Relaxed structures: P3121 Se(10-10) on I-42d CuInS2(110)

4 cells of Se(10-10) on 2 of CuInS2(110), with [1-213] along [1-11]; the film is strained by +2.3% and −2.8% in the plane and +1.0% along its normal. The learned potential PET-MAD placed the film on the substrate, for up to three pairs of terminations. DFT then relaxed up to 6 Å on each side of the interface, with the rest of the substrate held and the rest of the film rigid, and the same atoms of each slab alone.

The interface (Cu24In24S48Se72), relaxed in r2SCAN+rVV10:
168
Lattice="6.7768 0 0 2.1414 12.7362 0 0 0 60.48" pbc="T T F"
S 1.046 3.769 7.664
S 5.505 10.137 7.664
S 5.702 0.843 7.788
S 3.384 7.211 7.788
In 1.35 5.997 8.397
In 5.809 12.365 8.397
Cu 5.923 2.984 8.464
Cu 3.605 9.352 8.464
Cu 2.058 3.312 9.646
Cu 6.517 9.68 9.646
S 4.342 3.916 9.733
S 2.024 10.284 9.733
In 0.067 0.03 9.813
In 4.526 6.399 9.813
S 2.329 0.976 9.953
S 6.788 7.344 9.953
S 1.138 4.064 11.639
S 5.597 10.432 11.639
Cu 3.407 -0.001 11.748
In 5.593 3.179 11.748
Cu 1.089 6.367 11.748
In 3.276 9.547 11.748
S 5.591 0.704 11.873
S 3.273 7.072 11.873
S 2.187 0.704 13.585
S 6.646 7.072 13.585
Cu 0 0 13.698
In 2.23 3.184 13.698
Cu 4.459 6.368 13.698
In 6.689 9.552 13.698
S 4.546 4.072 13.811
S 2.228 10.441 13.811
S 5.705 0.888 15.528
S 3.387 7.257 15.528
In 3.388 0 15.641
Cu 5.618 3.184 15.641
In 1.071 6.368 15.641
Cu 3.3 9.552 15.641
S 1.028 3.888 15.754
S 5.487 10.256 15.754
S 4.416 3.888 17.472
S 2.099 10.256 17.472
In 0 0 17.585
Cu 2.23 3.184 17.585
In 4.459 6.368 17.585
Cu 6.689 9.552 17.585
S 2.316 0.888 17.698
S 6.775 7.257 17.698
S 1.157 4.072 19.415
S 5.617 10.441 19.415
Cu 3.388 0 19.528
In 5.618 3.184 19.528
Cu 1.071 6.368 19.528
In 3.3 9.552 19.528
S 5.575 0.704 19.641
S 3.257 7.072 19.641
S 2.187 0.704 21.359
S 6.646 7.072 21.359
Cu 0 0 21.472
In 2.23 3.184 21.472
Cu 4.459 6.368 21.472
In 6.689 9.552 21.472
S 4.546 4.072 21.585
S 2.228 10.441 21.585
S 5.705 0.888 23.302
S 3.387 7.257 23.302
In 3.388 0 23.415
Cu 5.618 3.184 23.415
In 1.071 6.368 23.415
Cu 3.3 9.552 23.415
S 1.028 3.888 23.528
S 5.487 10.256 23.528
S 4.41 3.883 25.238
S 2.103 10.258 25.222
Cu 2.233 3.141 25.345
In 6.757 0.003 25.387
In 4.464 6.358 25.356
Cu 6.692 9.582 25.378
S 2.316 0.86 25.498
S 6.771 7.282 25.452
S 1.133 4.064 27.129
S 5.626 10.479 27.189
In 5.585 3.209 27.339
Cu 7.837 6.359 27.293
In 3.332 9.552 27.284
S 5.489 0.723 27.41
S 3.263 7.059 27.405
Cu 3.248 0.046 27.505
Cu 2.451 12.62 28.728
In 2.235 3.155 29.187
Cu 4.681 6.346 29.151
S 6.807 7.004 29.174
In 6.78 9.435 29.178
S 2.257 10.456 29.274
S 2.217 0.74 29.392
S 4.537 4.072 29.389
Se 0.809 4.649 31.037
Se 3.771 7.302 31.127
Se 5.316 10.153 31.198
Se 3.924 1.922 32.1
Se 2.621 5.735 32.294
Se 2.101 11.989 32.36
Se 0.661 2.845 32.676
Se 1.965 9.654 32.727
Se 6.466 9.195 33.02
Se 3.441 0.013 33.39
Se 5.291 3.263 33.529
Se 1.189 0.193 34.165
Se 5.31 0.708 35.881
Se 2.537 3.863 35.856
Se 6.486 7.016 35.861
Se 3.609 10.158 35.866
Se 2.18 1.667 36.734
Se 6.09 4.825 36.697
Se 3.239 7.961 36.701
Se 7.136 11.2 36.669
Se 6.716 1.662 37.563
Se 3.863 4.846 37.563
Se 7.787 8.03 37.563
Se 4.933 11.214 37.563
Se 3.977 2.221 39.613
Se 1.124 5.405 39.613
Se 5.048 8.589 39.613
Se 2.195 11.773 39.613
Se 3.581 0.044 40.486
Se 0.728 3.228 40.486
Se 4.652 6.412 40.486
Se 1.799 9.596 40.486
Se 1.366 0.07 41.334
Se 5.289 3.254 41.334
Se 2.436 6.438 41.334
Se 6.36 9.622 41.334
Se 5.404 0.629 43.383
Se 2.551 3.813 43.383
Se 6.475 6.997 43.383
Se 3.622 10.181 43.383
Se 2.155 1.636 44.256
Se 6.078 4.82 44.256
Se 3.225 8.004 44.256
Se 7.149 11.188 44.256
Se 6.716 1.662 45.104
Se 3.863 4.846 45.104
Se 7.787 8.03 45.104
Se 4.933 11.214 45.104
Se 3.977 2.221 47.154
Se 1.124 5.405 47.154
Se 5.048 8.589 47.154
Se 2.195 11.773 47.154
Se 3.581 0.044 48.027
Se 0.728 3.228 48.027
Se 4.652 6.412 48.027
Se 1.799 9.596 48.027
Se 1.371 0.025 48.877
Se 5.294 3.209 48.877
Se 2.441 6.393 48.877
Se 6.365 9.577 48.877
Se 5.408 0.411 51.082
Se 2.555 3.595 51.082
Se 6.478 6.779 51.082
Se 3.625 9.963 51.082
Se 2.207 1.407 51.961
Se 6.13 4.591 51.961
Se 3.277 7.775 51.961
Se 7.201 10.959 51.961
Se 6.785 1.359 52.779
Se 3.932 4.543 52.779
Se 7.856 7.727 52.779
Se 5.003 10.911 52.779

The strained slab of P3121 Se(10-10) alone (Se72), relaxed in r2SCAN+rVV10:
72
Lattice="6.7768 0 0 2.1414 12.7362 0 0 0 34.56" pbc="T T F"
Se 3.916 2.44 6.924
Se 1.062 5.623 6.924
Se 4.987 8.809 6.926
Se 2.135 11.995 6.925
Se 3.539 0.24 7.727
Se 0.684 3.422 7.725
Se 4.608 6.609 7.726
Se 1.758 9.794 7.727
Se 1.321 0.238 8.625
Se 5.244 3.419 8.624
Se 2.391 6.604 8.623
Se 6.316 9.79 8.624
Se 5.394 0.644 10.764
Se 2.541 3.828 10.764
Se 6.464 7.013 10.764
Se 3.611 10.197 10.764
Se 2.191 1.62 11.616
Se 6.115 4.804 11.616
Se 3.261 7.988 11.615
Se 7.185 11.172 11.615
Se 6.734 1.639 12.466
Se 3.881 4.823 12.466
Se 7.805 8.007 12.466
Se 4.952 11.191 12.466
Se 3.995 2.198 14.515
Se 1.142 5.382 14.515
Se 5.066 8.566 14.515
Se 2.213 11.75 14.515
Se 3.599 0.021 15.388
Se 0.746 3.205 15.388
Se 4.67 6.389 15.388
Se 1.817 9.573 15.388
Se 1.384 0.047 16.236
Se 5.307 3.231 16.236
Se 2.454 6.415 16.236
Se 6.378 9.599 16.236
Se 5.422 0.606 18.286
Se 2.569 3.79 18.286
Se 6.493 6.974 18.286
Se 3.64 10.158 18.286
Se 2.173 1.613 19.159
Se 6.096 4.797 19.159
Se 3.243 7.981 19.159
Se 7.167 11.165 19.159
Se 6.734 1.639 20.007
Se 3.881 4.823 20.007
Se 7.805 8.007 20.007
Se 4.952 11.191 20.007
Se 3.995 2.198 22.057
Se 1.142 5.382 22.057
Se 5.066 8.566 22.057
Se 2.213 11.75 22.057
Se 3.599 0.021 22.93
Se 0.746 3.205 22.93
Se 4.67 6.389 22.93
Se 1.817 9.573 22.93
Se 1.389 0.002 23.78
Se 5.313 3.186 23.78
Se 2.459 6.37 23.78
Se 6.383 9.554 23.78
Se 5.426 0.388 25.985
Se 2.573 3.572 25.985
Se 6.497 6.756 25.985
Se 3.643 9.94 25.985
Se 2.225 1.384 26.863
Se 6.148 4.568 26.863
Se 3.295 7.752 26.863
Se 7.219 10.936 26.863
Se 6.803 1.336 27.681
Se 3.95 4.52 27.681
Se 7.874 7.704 27.681
Se 5.021 10.888 27.681
